Relaxed structures from a DFT study of an adlayer of C6H6 on Mo/Si-terminated tetragonal MoSi2(110)

They can include metastable forms and reference structures, such as a clean host or a free molecule. Learned potentials proposed many of the starting structures, and made any amorphous part.

A slab (C24H24Mo36Si72), relaxed in rev-vdW-DF2 with the first 54 atoms held:
156
Lattice="13.6297 0 0 -6.8034 11.8102 0 0 0 25" pbc="T T F"
Si 3.422 0.648 6
Si 7.966 0.648 6
Si 12.509 0.648 6
Mo 1.138 1.968 6
Mo 5.681 1.968 6
Mo 10.224 1.968 6
Si -1.147 3.289 6
Si 3.396 3.289 6
Si 7.94 3.289 6
Si 1.154 4.585 6
Si 5.698 4.585 6
Si 10.241 4.585 6
Mo -1.13 5.905 6
Mo 3.413 5.905 6
Mo 7.956 5.905 6
Si -3.415 7.226 6
Si 1.129 7.226 6
Si 5.672 7.226 6
Si -1.113 8.521 6
Si 3.43 8.521 6
Si 7.973 8.521 6
Mo -3.398 9.842 6
Mo 1.145 9.842 6
Mo 5.689 9.842 6
Si -5.683 11.162 6
Si -1.139 11.162 6
Si 3.404 11.162 6
Mo 0 0 8.274
Mo 4.543 0 8.274
Mo 9.086 0 8.274
Si 2.259 1.321 8.274
Si 6.802 1.321 8.274
Si 11.345 1.321 8.274
Si 0.017 2.616 8.274
Si 4.56 2.616 8.274
Si 9.103 2.616 8.274
Mo -2.268 3.937 8.274
Mo 2.275 3.937 8.274
Mo 6.819 3.937 8.274
Si -0.009 5.257 8.274
Si 4.534 5.257 8.274
Si 9.077 5.257 8.274
Si -2.251 6.553 8.274
Si 2.292 6.553 8.274
Si 6.835 6.553 8.274
Mo -4.536 7.873 8.274
Mo 0.008 7.873 8.274
Mo 4.551 7.873 8.274
Si -2.277 9.194 8.274
Si 2.266 9.194 8.274
Si 6.809 9.194 8.274
Si -4.519 10.49 8.274
Si 0.024 10.49 8.274
Si 4.568 10.49 8.274
Mo 1.14 1.979 10.524
Mo 5.682 1.967 10.51
Mo 10.228 1.976 10.516
Mo -1.13 5.905 10.544
Mo 3.407 5.898 10.523
Mo 7.963 5.913 10.523
Mo -3.401 9.831 10.524
Mo 1.141 9.834 10.517
Mo 5.687 9.843 10.51
Si 3.425 0.648 10.559
Si 7.964 0.648 10.566
Si 12.507 0.648 10.56
Si -1.148 3.288 10.583
Si 3.398 3.289 10.577
Si 7.939 3.287 10.559
Si 1.157 4.584 10.58
Si 5.698 4.582 10.56
Si 10.241 4.584 10.579
Si -3.417 7.227 10.58
Si 1.129 7.226 10.58
Si 5.671 7.228 10.56
Si -1.112 8.521 10.583
Si 3.43 8.523 10.559
Si 7.972 8.522 10.578
Si -5.685 11.162 10.559
Si -1.137 11.162 10.561
Si 3.405 11.162 10.566
Mo -0.001 0 12.704
Mo 4.543 0 12.705
Mo 9.086 0 12.71
Mo 6.818 3.935 12.706
Mo 4.552 7.875 12.706
Si 2.24 1.308 12.799
Si 6.777 1.332 12.835
Si 11.316 1.31 12.806
Si 0.03 2.578 12.822
Si 4.59 2.597 12.809
Si 9.106 2.585 12.799
Mo 2.291 3.929 12.771
Mo 11.35 3.921 12.781
Si 9.035 5.249 12.814
Si -0.021 5.265 12.812
Si 4.536 5.281 12.804
Si -2.241 6.544 12.81
Si 6.834 6.529 12.806
Si 2.335 6.562 12.813
Mo 0.018 7.887 12.78
Mo 9.079 7.883 12.772
Si -2.29 9.233 12.82
Si 2.263 9.224 12.8
Si 6.779 9.213 12.808
Si -4.5 10.502 12.798
Si 0.054 10.499 12.809
Si 4.592 10.478 12.835
H 1.405 4.206 15.443
H -0.962 4.253 15.458
H 10.377 5.223 15.458
H 1.076 6.586 15.461
H -1.251 7.463 15.451
H -3.621 7.687 15.454
C -1.826 3.6 15.597
C 10.511 4.15 15.607
C 0.899 7.651 15.619
C -0.415 8.149 15.599
H 1.632 1.743 15.749
C 2.378 3.773 15.702
C -4.608 8.09 15.705
H 3.398 5.68 15.761
H 8.06 6.153 15.758
H -3.927 10.143 15.756
H -0.641 1.819 15.943
C 11.984 2.245 15.941
C 2.495 2.39 15.911
C 3.488 4.603 15.91
C 7.935 7.227 15.904
C -4.771 9.468 15.915
C -0.651 9.496 15.943
H -1.671 9.883 15.937
C 9.411 3.343 15.96
H 8.406 3.771 15.97
H 2.984 8.109 15.998
C 1.963 8.498 15.981
C 10.893 1.454 16.268
C 3.714 1.843 16.308
C 9.6 2.005 16.276
C 4.709 4.05 16.306
C 6.694 7.742 16.292
C 1.719 9.827 16.299
C 7.622 9.978 16.304
C 0.406 10.328 16.281
H 5.844 7.071 16.432
H 11.043 0.401 16.518
H 3.806 0.764 16.457
H 8.742 1.38 16.534
C 4.822 2.673 16.497
H 5.578 4.696 16.452
C 6.539 9.114 16.486
H -6.133 11.053 16.453
H 0.215 11.374 16.53
H 2.549 10.483 16.567
H 5.782 2.242 16.791
H 5.565 9.515 16.774

A slab (C24H24Mo36Si72), relaxed in rev-vdW-DF2 with the first 54 atoms held:
156
Lattice="13.6297 0 0 -6.8034 11.8102 0 0 0 25" pbc="T T F"
Si 3.422 0.648 6
Si 7.966 0.648 6
Si 12.509 0.648 6
Mo 1.138 1.968 6
Mo 5.681 1.968 6
Mo 10.224 1.968 6
Si -1.147 3.289 6
Si 3.396 3.289 6
Si 7.94 3.289 6
Si 1.154 4.585 6
Si 5.698 4.585 6
Si 10.241 4.585 6
Mo -1.13 5.905 6
Mo 3.413 5.905 6
Mo 7.956 5.905 6
Si -3.415 7.226 6
Si 1.129 7.226 6
Si 5.672 7.226 6
Si -1.113 8.521 6
Si 3.43 8.521 6
Si 7.973 8.521 6
Mo -3.398 9.842 6
Mo 1.145 9.842 6
Mo 5.689 9.842 6
Si -5.683 11.162 6
Si -1.139 11.162 6
Si 3.404 11.162 6
Mo 0 0 8.274
Mo 4.543 0 8.274
Mo 9.086 0 8.274
Si 2.259 1.321 8.274
Si 6.802 1.321 8.274
Si 11.345 1.321 8.274
Si 0.017 2.616 8.274
Si 4.56 2.616 8.274
Si 9.103 2.616 8.274
Mo -2.268 3.937 8.274
Mo 2.275 3.937 8.274
Mo 6.819 3.937 8.274
Si -0.009 5.257 8.274
Si 4.534 5.257 8.274
Si 9.077 5.257 8.274
Si -2.251 6.553 8.274
Si 2.292 6.553 8.274
Si 6.835 6.553 8.274
Mo -4.536 7.873 8.274
Mo 0.008 7.873 8.274
Mo 4.551 7.873 8.274
Si -2.277 9.194 8.274
Si 2.266 9.194 8.274
Si 6.809 9.194 8.274
Si -4.519 10.49 8.274
Si 0.024 10.49 8.274
Si 4.568 10.49 8.274
Mo 1.135 1.967 10.511
Mo 5.675 1.959 10.518
Mo 10.232 1.982 10.524
Mo -1.131 5.904 10.526
Mo 3.418 5.914 10.528
Mo 7.956 5.902 10.512
Mo 1.141 9.833 10.527
Mo 5.683 9.832 10.518
Mo -3.393 9.851 10.528
Si 3.422 0.646 10.579
Si 7.969 0.65 10.56
Si 12.507 0.648 10.563
Si -1.147 3.291 10.578
Si 3.397 3.286 10.563
Si 7.941 3.287 10.565
Si 1.156 4.581 10.559
Si 5.698 4.583 10.564
Si 10.242 4.586 10.578
Si -3.419 7.226 10.558
Si 1.132 7.226 10.57
Si 5.671 7.224 10.579
Si -1.114 8.524 10.57
Si 3.431 8.52 10.582
Si 7.97 8.521 10.563
Si -5.684 11.162 10.564
Si -1.141 11.163 10.582
Si 3.405 11.166 10.561
Mo 9.093 0.01 12.71
Mo 2.273 3.931 12.707
Mo 6.815 3.926 12.71
Mo 0.003 7.866 12.747
Mo 9.091 7.871 12.707
Mo 6.818 11.802 12.71
Mo 4.545 0.014 12.785
Si 2.231 1.333 12.806
Si 6.793 1.345 12.797
Si 11.319 1.32 12.82
Si 0.041 2.592 12.81
Si 4.584 2.622 12.819
Si 9.116 2.593 12.828
Mo -2.262 3.946 12.789
Si 4.511 5.235 12.816
Si -0.007 5.268 12.79
Si 9.046 5.267 12.814
Si 2.31 6.519 12.82
Si 6.862 6.535 12.807
Si -2.245 6.562 12.785
Mo 4.563 7.881 12.786
Si -2.315 9.195 12.82
Si 2.257 9.234 12.815
Si 6.802 9.218 12.817
Si -4.526 10.461 12.815
Si 0.066 10.502 12.814
Si 4.595 10.493 12.803
H 0.283 8.333 14.882
H -0.645 4.069 15.301
H -2.72 5.451 15.314
H 4.96 6.385 15.414
H 3.08 8.034 15.418
H -1.184 10.708 15.424
H -3.629 11.248 15.427
C -1.61 3.599 15.494
C 10.848 4.379 15.498
C 3.911 0.23 15.569
C 5.164 7.447 15.561
C 4.105 8.373 15.567
C -1.519 11.734 15.572
C -0.141 7.663 15.67
H 1.631 6.426 15.791
H -2.029 8.718 15.772
H 7.283 0.656 15.941
C 6.22 0.91 15.942
C 3.491 1.527 15.933
H 2.424 1.765 15.938
H 7.281 7.153 15.931
C 6.459 7.872 15.93
C 4.345 9.709 15.947
H -0.738 1.675 15.972
C 11.975 2.271 15.973
C 9.644 3.823 15.986
H 8.74 4.438 16.001
H 3.513 10.418 15.953
C 0.663 6.669 16.236
C -1.39 7.956 16.225
C 5.794 2.185 16.285
C 4.423 2.495 16.278
C 6.686 9.192 16.288
C 5.624 10.115 16.3
C 10.791 1.744 16.459
C 9.62 2.525 16.468
H 4.091 3.5 16.547
H 6.52 2.953 16.56
H 7.692 9.517 16.565
H 5.813 11.15 16.59
H 10.762 0.728 16.856
H 8.699 2.11 16.878
C -1.833 7.255 17.347
C 0.216 5.971 17.358
H 0.841 5.19 17.795
H -2.812 7.48 17.776
C -1.03 6.265 17.916
H -1.38 5.713 18.789

A slab (C24H24Mo36Si72), relaxed in rev-vdW-DF2 with the first 54 atoms held:
156
Lattice="13.6297 0 0 -6.8034 11.8102 0 0 0 25" pbc="T T F"
Si 3.422 0.648 6
Si 7.966 0.648 6
Si 12.509 0.648 6
Mo 1.138 1.968 6
Mo 5.681 1.968 6
Mo 10.224 1.968 6
Si -1.147 3.289 6
Si 3.396 3.289 6
Si 7.94 3.289 6
Si 1.154 4.585 6
Si 5.698 4.585 6
Si 10.241 4.585 6
Mo -1.13 5.905 6
Mo 3.413 5.905 6
Mo 7.956 5.905 6
Si -3.415 7.226 6
Si 1.129 7.226 6
Si 5.672 7.226 6
Si -1.113 8.521 6
Si 3.43 8.521 6
Si 7.973 8.521 6
Mo -3.398 9.842 6
Mo 1.145 9.842 6
Mo 5.689 9.842 6
Si -5.683 11.162 6
Si -1.139 11.162 6
Si 3.404 11.162 6
Mo 0 0 8.274
Mo 4.543 0 8.274
Mo 9.086 0 8.274
Si 2.259 1.321 8.274
Si 6.802 1.321 8.274
Si 11.345 1.321 8.274
Si 0.017 2.616 8.274
Si 4.56 2.616 8.274
Si 9.103 2.616 8.274
Mo -2.268 3.937 8.274
Mo 2.275 3.937 8.274
Mo 6.819 3.937 8.274
Si -0.009 5.257 8.274
Si 4.534 5.257 8.274
Si 9.077 5.257 8.274
Si -2.251 6.553 8.274
Si 2.292 6.553 8.274
Si 6.835 6.553 8.274
Mo -4.536 7.873 8.274
Mo 0.008 7.873 8.274
Mo 4.551 7.873 8.274
Si -2.277 9.194 8.274
Si 2.266 9.194 8.274
Si 6.809 9.194 8.274
Si -4.519 10.49 8.274
Si 0.024 10.49 8.274
Si 4.568 10.49 8.274
Mo 1.137 1.966 10.516
Mo 5.686 1.977 10.512
Mo 10.225 1.979 10.523
Mo -1.134 5.904 10.541
Mo 3.413 5.905 10.508
Mo 7.959 5.905 10.541
Mo -3.399 9.831 10.523
Mo 1.139 9.832 10.515
Mo 5.689 9.843 10.516
Si 3.421 0.649 10.566
Si 7.965 0.645 10.556
Si 12.509 0.646 10.563
Si -1.147 3.285 10.582
Si 3.396 3.287 10.557
Si 7.936 3.289 10.579
Si 1.155 4.582 10.559
Si 5.697 4.584 10.575
Si 10.241 4.581 10.584
Si -3.417 7.229 10.584
Si 1.128 7.225 10.575
Si 5.67 7.228 10.56
Si -1.111 8.521 10.58
Si 3.429 8.523 10.559
Si 7.973 8.525 10.583
Si -5.684 11.164 10.563
Si -1.138 11.163 10.557
Si 3.405 11.16 10.566
Mo 0 -0.001 12.715
Mo 4.551 0.007 12.704
Mo 2.277 3.934 12.703
Mo 4.548 7.875 12.705
Mo 2.276 11.804 12.703
Si 2.239 1.337 12.843
Si 6.774 1.315 12.799
Si 11.317 1.299 12.795
Si 0.049 2.594 12.828
Si 4.558 2.586 12.795
Si 9.103 2.569 12.811
Mo 6.799 3.929 12.778
Mo 11.364 3.923 12.783
Si -0.009 5.249 12.794
Si 4.499 5.269 12.802
Si 9.048 5.264 12.82
Si -2.228 6.544 12.816
Si 2.326 6.54 12.801
Si 6.834 6.558 12.796
Mo -4.54 7.887 12.782
Mo 0.024 7.877 12.779
Si -2.278 9.24 12.815
Si 2.265 9.223 12.799
Si 6.776 9.216 12.829
Si -4.492 10.51 12.791
Si 0.053 10.493 12.808
Si 4.587 10.473 12.844
H 10.304 4.4 15.443
H 6.011 5.345 15.374
H 0.892 6.42 15.36
H -3.481 7.455 15.439
H -1.243 7.73 15.435
H 8.077 3.93 15.454
C 7.095 3.478 15.606
C 5.937 4.274 15.563
C 0.91 7.492 15.562
C -0.287 8.228 15.603
H 10.162 1.912 15.692
C 11.201 3.811 15.652
C -4.408 7.992 15.659
H -3.481 9.948 15.655
C 11.114 2.422 15.844
H -1.148 5.545 15.762
H 8.048 6.188 15.814
C -4.399 9.386 15.829
C 4.691 3.714 15.909
H 3.794 4.338 15.877
C -1.202 4.461 15.86
C 8.04 7.274 15.9
H 3.051 7.532 15.893
C 2.123 8.109 15.928
H 7.897 1.515 16.032
C 6.996 2.13 15.999
C -0.261 9.572 16.022
H -1.195 10.137 16.062
C 12.241 1.694 16.226
C -0.075 3.729 16.247
C -5.561 10.053 16.218
C 5.763 1.585 16.327
C 4.604 2.38 16.278
C 6.879 7.945 16.294
C 2.136 9.438 16.323
H -5.55 11.14 16.33
H 12.169 0.611 16.357
C -0.169 2.348 16.42
H 0.878 4.237 16.41
C 6.893 9.332 16.442
C 0.938 10.17 16.378
H 3.635 1.945 16.534
H 5.96 7.386 16.485
H 5.688 0.54 16.631
H 3.079 9.917 16.598
H 0.716 1.778 16.71
H 5.98 9.856 16.735
H 0.955 11.208 16.712

A slab (C24H24Mo36Si72), relaxed in rev-vdW-DF2 with the first 54 atoms held:
156
Lattice="13.6297 0 0 -6.8034 11.8102 0 0 0 25" pbc="T T F"
Si 3.422 0.648 6
Si 7.966 0.648 6
Si 12.509 0.648 6
Mo 1.138 1.968 6
Mo 5.681 1.968 6
Mo 10.224 1.968 6
Si -1.147 3.289 6
Si 3.396 3.289 6
Si 7.94 3.289 6
Si 1.154 4.585 6
Si 5.698 4.585 6
Si 10.241 4.585 6
Mo -1.13 5.905 6
Mo 3.413 5.905 6
Mo 7.956 5.905 6
Si -3.415 7.226 6
Si 1.129 7.226 6
Si 5.672 7.226 6
Si -1.113 8.521 6
Si 3.43 8.521 6
Si 7.973 8.521 6
Mo -3.398 9.842 6
Mo 1.145 9.842 6
Mo 5.689 9.842 6
Si -5.683 11.162 6
Si -1.139 11.162 6
Si 3.404 11.162 6
Mo 0 0 8.274
Mo 4.543 0 8.274
Mo 9.086 0 8.274
Si 2.259 1.321 8.274
Si 6.802 1.321 8.274
Si 11.345 1.321 8.274
Si 0.017 2.616 8.274
Si 4.56 2.616 8.274
Si 9.103 2.616 8.274
Mo -2.268 3.937 8.274
Mo 2.275 3.937 8.274
Mo 6.819 3.937 8.274
Si -0.009 5.257 8.274
Si 4.534 5.257 8.274
Si 9.077 5.257 8.274
Si -2.251 6.553 8.274
Si 2.292 6.553 8.274
Si 6.835 6.553 8.274
Mo -4.536 7.873 8.274
Mo 0.008 7.873 8.274
Mo 4.551 7.873 8.274
Si -2.277 9.194 8.274
Si 2.266 9.194 8.274
Si 6.809 9.194 8.274
Si -4.519 10.49 8.274
Si 0.024 10.49 8.274
Si 4.568 10.49 8.274
Mo 1.136 1.967 10.51
Mo 5.675 1.959 10.518
Mo 10.232 1.983 10.524
Mo -1.131 5.904 10.526
Mo 3.418 5.914 10.528
Mo 7.957 5.903 10.512
Mo 1.141 9.833 10.527
Mo 5.683 9.832 10.519
Mo -3.393 9.852 10.528
Si 3.422 0.647 10.579
Si 7.97 0.65 10.56
Si 12.507 0.648 10.562
Si -1.147 3.291 10.577
Si 3.397 3.286 10.563
Si 7.942 3.287 10.566
Si 1.156 4.581 10.559
Si 5.698 4.583 10.563
Si 10.242 4.586 10.579
Si -3.42 7.226 10.558
Si 1.132 7.226 10.57
Si 5.67 7.224 10.58
Si -1.114 8.524 10.569
Si 3.431 8.52 10.583
Si 7.97 8.521 10.563
Si -5.684 11.162 10.564
Si -1.14 11.163 10.582
Si 3.405 11.165 10.562
Mo 9.093 0.01 12.71
Mo 2.272 3.931 12.707
Mo 6.815 3.926 12.71
Mo 0.001 7.866 12.747
Mo 9.091 7.873 12.708
Mo 6.818 11.803 12.71
Mo 4.546 0.015 12.784
Si 2.231 1.333 12.805
Si 6.794 1.345 12.796
Si 11.319 1.32 12.816
Si 0.041 2.591 12.808
Si 4.583 2.623 12.819
Si 9.117 2.593 12.833
Mo -2.26 3.947 12.789
Si 4.511 5.234 12.813
Si -0.007 5.268 12.791
Si 9.046 5.267 12.817
Si 2.308 6.518 12.82
Si 6.862 6.536 12.808
Si -2.247 6.563 12.781
Mo 4.561 7.88 12.786
Si -2.315 9.197 12.819
Si 2.256 9.233 12.815
Si 6.8 9.218 12.819
Si -4.526 10.462 12.815
Si 0.067 10.502 12.814
Si 4.595 10.492 12.807
H 0.273 8.326 14.88
H -0.597 3.965 15.3
H -2.588 5.464 15.32
H 4.964 6.38 15.404
H 3.058 7.998 15.411
H -1.115 10.741 15.431
H -3.58 11.198 15.43
C -1.587 3.551 15.496
C 10.918 4.397 15.501
C 3.934 0.204 15.572
C 5.151 7.444 15.556
C 4.077 8.353 15.564
C -1.487 11.755 15.58
C -0.176 7.678 15.673
H 1.556 6.388 15.817
H -2.031 8.791 15.752
H 7.289 0.744 15.949
C 6.218 0.961 15.947
C 3.47 1.488 15.929
H 2.397 1.691 15.929
H 7.271 7.18 15.929
C 6.437 7.887 15.932
H -0.825 1.579 15.967
C 11.923 2.226 15.971
C 9.685 3.909 15.988
H 8.817 4.574 16.006
C 4.295 9.69 15.955
H 3.453 10.385 15.966
C -1.419 8.015 16.217
C 5.75 2.224 16.282
C 4.369 2.489 16.272
C 0.593 6.665 16.253
C 6.643 9.207 16.301
C 5.566 10.112 16.317
C 10.71 1.766 16.454
C 9.586 2.613 16.467
H 4.003 3.484 16.535
H 6.45 3.017 16.554
H 7.642 9.545 16.584
H 5.735 11.146 16.621
H 10.623 0.75 16.845
H 8.642 2.252 16.876
C -1.889 7.342 17.344
C 0.118 5.993 17.38
H 0.715 5.197 17.829
H -2.863 7.602 17.765
C -1.12 6.333 17.929
H -1.493 5.802 18.806

A slab (C30H30Mo36Si72), relaxed in rev-vdW-DF2 with the first 54 atoms held:
168
Lattice="13.6297 0 0 -6.8034 11.8102 0 0 0 25" pbc="T T F"
Si 3.422 0.648 6
Si 7.966 0.648 6
Si 12.509 0.648 6
Mo 1.138 1.968 6
Mo 5.681 1.968 6
Mo 10.224 1.968 6
Si -1.147 3.289 6
Si 3.396 3.289 6
Si 7.94 3.289 6
Si 1.154 4.585 6
Si 5.698 4.585 6
Si 10.241 4.585 6
Mo -1.13 5.905 6
Mo 3.413 5.905 6
Mo 7.956 5.905 6
Si -3.415 7.226 6
Si 1.129 7.226 6
Si 5.672 7.226 6
Si -1.113 8.521 6
Si 3.43 8.521 6
Si 7.973 8.521 6
Mo -3.398 9.842 6
Mo 1.145 9.842 6
Mo 5.689 9.842 6
Si -5.683 11.162 6
Si -1.139 11.162 6
Si 3.404 11.162 6
Mo 0 0 8.274
Mo 4.543 0 8.274
Mo 9.086 0 8.274
Si 2.259 1.321 8.274
Si 6.802 1.321 8.274
Si 11.345 1.321 8.274
Si 0.017 2.616 8.274
Si 4.56 2.616 8.274
Si 9.103 2.616 8.274
Mo -2.268 3.937 8.274
Mo 2.275 3.937 8.274
Mo 6.819 3.937 8.274
Si -0.009 5.257 8.274
Si 4.534 5.257 8.274
Si 9.077 5.257 8.274
Si -2.251 6.553 8.274
Si 2.292 6.553 8.274
Si 6.835 6.553 8.274
Mo -4.536 7.873 8.274
Mo 0.008 7.873 8.274
Mo 4.551 7.873 8.274
Si -2.277 9.194 8.274
Si 2.266 9.194 8.274
Si 6.809 9.194 8.274
Si -4.519 10.49 8.274
Si 0.024 10.49 8.274
Si 4.568 10.49 8.274
Mo 1.137 1.968 10.511
Mo 5.678 1.96 10.521
Mo 10.225 1.969 10.536
Mo -1.129 5.905 10.536
Mo 3.416 5.912 10.521
Mo 7.957 5.904 10.511
Mo -3.393 9.848 10.523
Mo 1.146 9.843 10.541
Mo 5.683 9.835 10.521
Si 3.42 0.648 10.573
Si 7.965 0.649 10.573
Si 12.51 0.645 10.563
Si -1.145 3.289 10.57
Si 3.394 3.288 10.56
Si 7.937 3.289 10.563
Si 1.156 4.583 10.564
Si 5.699 4.584 10.56
Si 10.24 4.586 10.57
Si -3.417 7.227 10.563
Si 1.13 7.226 10.572
Si 5.674 7.223 10.571
Si -1.114 8.523 10.575
Si 3.431 8.52 10.573
Si 7.973 8.519 10.56
Si -5.683 11.163 10.561
Si -1.141 11.163 10.572
Si 3.406 11.162 10.573
Mo 2.278 3.937 12.712
Mo 6.816 3.935 12.711
Mo 4.564 7.864 12.75
Mo 9.092 7.874 12.712
Mo 6.826 11.807 12.712
Mo 4.53 0.006 12.752
Mo 9.091 0.005 12.761
Si 2.225 1.337 12.819
Si 11.347 1.331 12.803
Si 6.777 1.353 12.825
Si 0.049 2.598 12.815
Si 4.577 2.624 12.8
Si 9.112 2.621 12.802
Mo -2.267 3.938 12.759
Si 4.515 5.247 12.802
Si -0.009 5.268 12.807
Si 9.045 5.276 12.817
Si 2.319 6.521 12.821
Si 6.866 6.532 12.816
Si -2.243 6.557 12.802
Mo 0.007 7.873 12.762
Si -2.319 9.201 12.829
Si 2.265 9.205 12.812
Si 6.808 9.213 12.8
Si -4.519 10.468 12.802
Si 0.037 10.494 12.806
Si 4.608 10.482 12.825
H 9.476 0.652 14.844
H -1.9 4.6 14.85
H 0.271 8.576 14.854
H 4.208 8.051 15.091
H -1.894 11.562 15.075
C 11.312 3.824 15.536
C -0.026 7.753 15.55
C 2.24 11.707 15.546
C 4.081 0.255 15.62
H 1.966 6.923 15.636
C 5.056 7.582 15.637
H 7.138 0.899 15.662
H 5.085 2.169 15.697
H -0.453 2.733 15.66
H 9.374 4.776 15.664
H 4.124 5.634 15.72
H -2.071 8.436 15.716
H 6.207 9.411 15.719
H -3.934 10.28 15.716
H 4.085 10.597 15.696
C 4.209 1.594 16.009
C 4.98 6.241 16.027
C 0.954 6.888 16.046
C 6.15 8.363 16.027
C -3.841 11.326 16.019
C 7.762 0.097 16.065
C -1.469 2.838 16.051
C 10.023 3.987 16.055
C -1.313 7.745 16.097
C 3.07 10.72 16.085
C 1.955 0.126 16.768
C 3.2 2.201 16.756
C 6.014 5.673 16.772
C 7.183 7.792 16.771
H 3.292 3.253 17.04
C 2.07 1.471 17.13
C 11.703 1.99 17.06
C 9.572 3.14 17.067
H 5.963 4.619 17.059
C 0.636 5.986 17.06
C 7.119 6.446 17.138
C -1.626 6.85 17.119
H 8.046 8.397 17.058
C 2.603 9.908 17.119
C 0.49 11.094 17.097
H -5.731 11.363 17.061
H 12.353 1.201 17.447
H 1.397 5.297 17.436
H 8.559 3.249 17.461
H -2.635 6.83 17.538
H 3.246 9.127 17.531
H -0.518 11.239 17.492
C 10.409 2.138 17.565
C -0.655 5.964 17.595
C 1.311 10.09 17.618
H 1.274 1.953 17.702
H 7.935 5.996 17.709
H 10.045 1.459 18.339
H -0.909 5.249 18.38
H 0.938 9.44 18.413

A slab (C30H30Mo36Si72), relaxed in rev-vdW-DF2 with the first 54 atoms held:
168
Lattice="13.6297 0 0 -6.8034 11.8102 0 0 0 25" pbc="T T F"
Si 3.422 0.648 6
Si 7.966 0.648 6
Si 12.509 0.648 6
Mo 1.138 1.968 6
Mo 5.681 1.968 6
Mo 10.224 1.968 6
Si -1.147 3.289 6
Si 3.396 3.289 6
Si 7.94 3.289 6
Si 1.154 4.585 6
Si 5.698 4.585 6
Si 10.241 4.585 6
Mo -1.13 5.905 6
Mo 3.413 5.905 6
Mo 7.956 5.905 6
Si -3.415 7.226 6
Si 1.129 7.226 6
Si 5.672 7.226 6
Si -1.113 8.521 6
Si 3.43 8.521 6
Si 7.973 8.521 6
Mo -3.398 9.842 6
Mo 1.145 9.842 6
Mo 5.689 9.842 6
Si -5.683 11.162 6
Si -1.139 11.162 6
Si 3.404 11.162 6
Mo 0 0 8.274
Mo 4.543 0 8.274
Mo 9.086 0 8.274
Si 2.259 1.321 8.274
Si 6.802 1.321 8.274
Si 11.345 1.321 8.274
Si 0.017 2.616 8.274
Si 4.56 2.616 8.274
Si 9.103 2.616 8.274
Mo -2.268 3.937 8.274
Mo 2.275 3.937 8.274
Mo 6.819 3.937 8.274
Si -0.009 5.257 8.274
Si 4.534 5.257 8.274
Si 9.077 5.257 8.274
Si -2.251 6.553 8.274
Si 2.292 6.553 8.274
Si 6.835 6.553 8.274
Mo -4.536 7.873 8.274
Mo 0.008 7.873 8.274
Mo 4.551 7.873 8.274
Si -2.277 9.194 8.274
Si 2.266 9.194 8.274
Si 6.809 9.194 8.274
Si -4.519 10.49 8.274
Si 0.024 10.49 8.274
Si 4.568 10.49 8.274
Mo 1.145 1.977 10.526
Mo 5.68 1.959 10.522
Mo 10.217 1.958 10.517
Mo -1.129 5.912 10.523
Mo 3.409 5.896 10.52
Mo 7.96 5.916 10.516
Mo -3.398 9.841 10.541
Mo 1.147 9.84 10.535
Mo 5.688 9.843 10.507
Si 3.423 0.649 10.576
Si 7.969 0.644 10.575
Si 12.508 0.649 10.56
Si -1.15 3.287 10.564
Si 3.4 3.288 10.57
Si 7.942 3.29 10.559
Si 1.152 4.586 10.566
Si 5.7 4.585 10.561
Si 10.24 4.582 10.56
Si -3.418 7.225 10.583
Si 1.128 7.221 10.572
Si 5.673 7.225 10.561
Si -1.115 8.518 10.57
Si 3.431 8.521 10.561
Si 7.972 8.522 10.575
Si -5.683 11.165 10.566
Si -1.138 11.162 10.573
Si 3.404 11.161 10.578
Mo -0.001 0.006 12.71
Mo 2.273 3.943 12.747
Mo 6.824 3.945 12.704
Mo 11.352 3.929 12.71
Mo 4.551 7.872 12.706
Mo 4.554 0.003 12.76
Mo 9.093 0.003 12.782
Si 2.231 1.321 12.83
Si 11.335 1.347 12.803
Si 6.812 1.364 12.792
Si 0.022 2.59 12.815
Si 4.597 2.624 12.807
Si 9.134 2.623 12.823
Si -0.047 5.234 12.808
Si 4.532 5.282 12.817
Si 9.046 5.253 12.796
Si -2.241 6.513 12.818
Si 2.33 6.549 12.806
Si 6.83 6.524 12.815
Mo 0.008 7.862 12.751
Mo 9.076 7.872 12.78
Si -2.298 9.198 12.818
Si 2.261 9.19 12.809
Si 6.78 9.211 12.799
Si -4.507 10.498 12.818
Si 0.045 10.461 12.804
Si 4.605 10.478 12.808
H 5.428 0.126 14.83
H 2.563 3.423 14.773
H 0.497 7.192 14.793
H -3.432 7.992 15.374
H 3.265 10.456 15.376
H 0.964 11.439 15.441
H -5.342 9.588 15.49
C 4.664 0.122 15.64
C 8.64 0.269 15.583
C 2.13 4.047 15.597
C 9.193 7.624 15.594
C 3.128 11.522 15.565
H 4.57 2.276 15.732
H 0.342 2.846 15.715
H 3.856 5.333 15.73
C 0.083 7.656 15.719
C 8.12 8.526 15.675
H -1.569 6.283 15.806
H -2.138 9.782 15.818
H 12.041 0.053 15.934
C 11.04 0.494 15.946
H 9.832 5.574 15.866
C 8.996 6.275 15.94
H 1.7 9.067 15.892
C 8.47 1.61 15.987
H 7.465 2.038 16.017
C 6.858 8.076 16.094
C 4.237 1.337 16.183
C 0.933 3.636 16.188
C 2.92 5.026 16.203
H 6.025 8.779 16.156
C -2.52 10.722 16.224
C 10.86 1.815 16.328
C -1.036 7.085 16.323
C 9.57 2.373 16.352
C 7.744 5.834 16.351
C 6.674 6.737 16.426
C 0.811 8.652 16.371
H 11.72 2.422 16.617
H 7.584 4.784 16.604
H 9.437 3.409 16.669
H 5.693 6.387 16.752
C 3.396 1.341 17.296
C -3.368 10.728 17.331
C 0.521 4.22 17.386
C 2.503 5.607 17.401
C -1.437 7.523 17.586
C 0.408 9.091 17.632
H 3.055 2.287 17.718
H -3.675 9.784 17.785
C 2.986 0.13 17.859
H -0.416 3.908 17.853
H 3.111 6.383 17.873
C 1.305 5.203 17.994
H -2.316 7.081 18.061
H 0.969 9.879 18.14
C -0.716 8.525 18.239
H 2.319 0.133 18.724
H 0.974 5.667 18.925
H -1.036 8.875 19.222
